Relaxed structures: F-43m AlP(110) on Pmc21 AlInN2(100) [wurtzite (11-20)]

3 cells of AlP(110) on 2 of AlInN2(100), with [001] along [001]; the film is strained by −0.6% and −1.8% in the plane and +0.9% along its normal. The learned potential PET-MAD placed the film on the substrate, for up to three pairs of terminations. DFT then relaxed up to 6 Å on each side of the interface, with the rest of the substrate held and the rest of the film rigid, and the same atoms of each slab alone.

The strained slab of F-43m AlP(110) alone (30 Al and 30 P atoms), relaxed in r2SCAN+rVV10:
60
Lattice="5.3682 0 0 0 11.5243 0 0 0 32" pbc="T T F"
P 2.737 0.478 7.045
P 2.737 4.32 7.045
P 2.737 8.162 7.045
Al 3.841 2.401 7.66
Al 3.84 6.243 7.66
Al 3.841 10.084 7.659
Al 1.569 0.477 9.098
Al 1.569 4.319 9.098
Al 1.569 8.16 9.098
P 0.211 2.399 9.2
P 0.211 6.24 9.2
P 0.211 10.082 9.199
P 2.873 0.48 11.108
P 2.873 4.322 11.108
P 2.873 8.163 11.108
Al 4.236 2.401 11.152
Al 4.236 6.242 11.152
Al 4.236 10.084 11.152
Al 1.567 0.478 13.074
P 0.214 2.399 13.074
Al 1.567 4.319 13.074
P 0.214 6.24 13.074
Al 1.567 8.161 13.074
P 0.214 10.082 13.074
P 2.898 0.478 15.023
Al 4.252 2.399 15.023
P 2.898 4.32 15.023
Al 4.252 6.24 15.023
P 2.898 8.161 15.023
Al 4.252 10.082 15.023
Al 1.567 0.478 16.972
P 0.214 2.399 16.972
Al 1.567 4.319 16.972
P 0.214 6.24 16.972
Al 1.567 8.161 16.972
P 0.214 10.082 16.972
P 2.898 0.478 18.922
Al 4.252 2.399 18.922
P 2.898 4.32 18.922
Al 4.252 6.24 18.922
P 2.898 8.161 18.922
Al 4.252 10.082 18.922
Al 1.553 0.48 20.842
Al 1.553 4.322 20.842
Al 1.553 8.163 20.842
P 0.19 2.401 20.888
P 0.19 6.242 20.888
P 0.19 10.084 20.888
P 2.899 0.478 22.793
P 2.899 4.319 22.793
P 2.899 8.161 22.793
Al 4.256 2.399 22.899
Al 4.256 6.24 22.899
Al 4.256 10.082 22.899
Al 1.161 0.481 24.336
Al 1.161 4.322 24.336
Al 1.161 8.164 24.336
P 0.057 2.399 24.955
P 0.057 6.241 24.955
P 0.057 10.082 24.955

The interface (54 Al, 24 In, 48 N and 30 P atoms), relaxed in r2SCAN+rVV10:
156
Lattice="5.3682 0 0 0 11.5243 0 0 0 51.2" pbc="T T F"
In 2.756 0.914 6.903
N 4.811 1.071 6.861
N 2.125 4.695 6.863
In 0.07 4.851 6.9
In 2.756 6.677 6.903
N 4.811 6.833 6.861
N 2.125 10.457 6.863
In 0.07 10.613 6.9
Al 5.357 1.952 8.422
N 1.869 2.113 8.406
N 4.555 3.653 8.406
Al 2.674 3.813 8.422
Al 5.357 7.714 8.422
N 1.869 7.875 8.406
N 4.555 9.415 8.406
Al 2.674 9.576 8.422
In 2.675 1.01 10.085
N 4.859 1.095 10.089
N 2.175 4.669 10.09
In 5.359 4.753 10.086
In 2.675 6.772 10.085
N 4.859 6.857 10.089
N 2.175 10.431 10.09
In 5.359 10.515 10.086
Al 0.011 1.957 11.722
N 1.888 2.109 11.722
N 4.572 3.653 11.722
Al 2.695 3.805 11.722
Al 0.011 7.719 11.722
N 1.888 7.871 11.722
N 4.572 9.415 11.722
Al 2.695 9.568 11.722
In 2.688 1.014 13.366
N 4.87 1.093 13.366
In 0.004 4.748 13.366
N 2.185 4.669 13.366
In 2.688 6.776 13.366
N 4.87 6.855 13.366
N 2.185 10.431 13.366
In 0.004 10.511 13.366
Al 0.011 1.957 15.01
N 1.888 2.109 15.01
N 4.572 3.653 15.01
Al 2.695 3.805 15.01
Al 0.011 7.719 15.01
N 1.888 7.871 15.01
N 4.572 9.415 15.01
Al 2.695 9.568 15.01
In 2.688 1.014 16.654
N 4.87 1.093 16.654
In 0.004 4.748 16.654
N 2.185 4.669 16.654
In 2.688 6.776 16.654
N 4.87 6.855 16.654
N 2.185 10.431 16.654
In 0.004 10.511 16.654
Al 0.011 1.957 18.297
N 1.888 2.109 18.297
N 4.572 3.653 18.297
Al 2.695 3.805 18.297
Al 0.011 7.719 18.297
N 1.888 7.871 18.297
N 4.572 9.415 18.297
Al 2.695 9.568 18.297
In 2.688 1.014 19.942
N 4.87 1.093 19.942
In 0.004 4.748 19.942
N 2.185 4.669 19.942
In 2.688 6.776 19.942
N 4.87 6.855 19.942
N 2.185 10.431 19.942
In 0.004 10.511 19.942
Al 5.364 1.946 21.532
Al 0.028 7.766 21.526
N 1.877 2.083 21.61
N 4.574 3.655 21.624
Al 2.68 3.797 21.59
N 1.912 7.855 21.614
N 4.603 9.471 21.629
Al 2.714 9.552 21.587
N 4.762 1.013 23.132
N 4.818 6.91 23.07
N 2.146 4.681 23.206
N 2.198 10.358 23.246
In 2.594 0.925 23.285
In 5.332 4.862 23.257
In 2.671 6.777 23.33
In 0.011 10.419 23.404
Al 5.286 2.214 24.394
N 1.676 2.115 24.781
Al 2.625 3.768 24.813
Al 5.309 7.501 24.788
Al 2.768 9.59 24.917
N 4.494 3.742 24.962
N 1.862 7.927 24.973
N 4.612 9.279 25.108
Al 5.166 5.22 26.283
Al 1.367 1.843 26.67
P 1.532 7.507 26.727
P 1.923 11.074 26.654
Al 0.194 9.486 26.769
P 1.805 4.131 26.95
P 4.628 1.763 28.32
Al 3.101 7.506 28.536
P 4.537 5.669 28.565
Al 3.212 11.369 28.622
Al 3.27 3.746 28.698
P 4.433 9.423 28.75
Al 0.429 1.764 30.453
Al 0.506 5.606 30.503
P 1.843 7.518 30.526
P 1.833 11.41 30.526
P 1.833 3.651 30.55
Al 0.533 9.448 30.564
P 4.532 1.773 32.471
Al 3.178 3.693 32.471
P 4.532 5.615 32.471
Al 3.178 7.535 32.471
P 4.532 9.456 32.471
Al 3.178 11.376 32.471
Al 0.494 1.773 34.42
P 1.847 3.694 34.42
Al 0.494 5.614 34.42
P 1.847 7.535 34.42
Al 0.494 9.456 34.42
P 1.847 11.377 34.42
P 4.532 1.773 36.37
Al 3.178 3.693 36.37
P 4.532 5.615 36.37
Al 3.178 7.535 36.37
P 4.532 9.456 36.37
Al 3.178 11.376 36.37
Al 0.494 1.773 38.319
P 1.847 3.694 38.319
Al 0.494 5.614 38.319
P 1.847 7.535 38.319
Al 0.494 9.456 38.319
P 1.847 11.377 38.319
Al 3.193 3.696 40.24
Al 3.193 7.537 40.24
Al 3.193 11.379 40.24
P 4.556 1.775 40.286
P 4.556 5.616 40.286
P 4.556 9.458 40.286
P 1.847 3.694 42.19
P 1.847 7.535 42.19
P 1.847 11.377 42.19
Al 0.49 1.773 42.296
Al 0.49 5.614 42.296
Al 0.49 9.456 42.296
Al 3.584 3.696 43.733
Al 3.584 7.538 43.733
Al 3.584 11.379 43.733
P 4.689 1.774 44.353
P 4.689 5.615 44.353
P 4.689 9.456 44.353
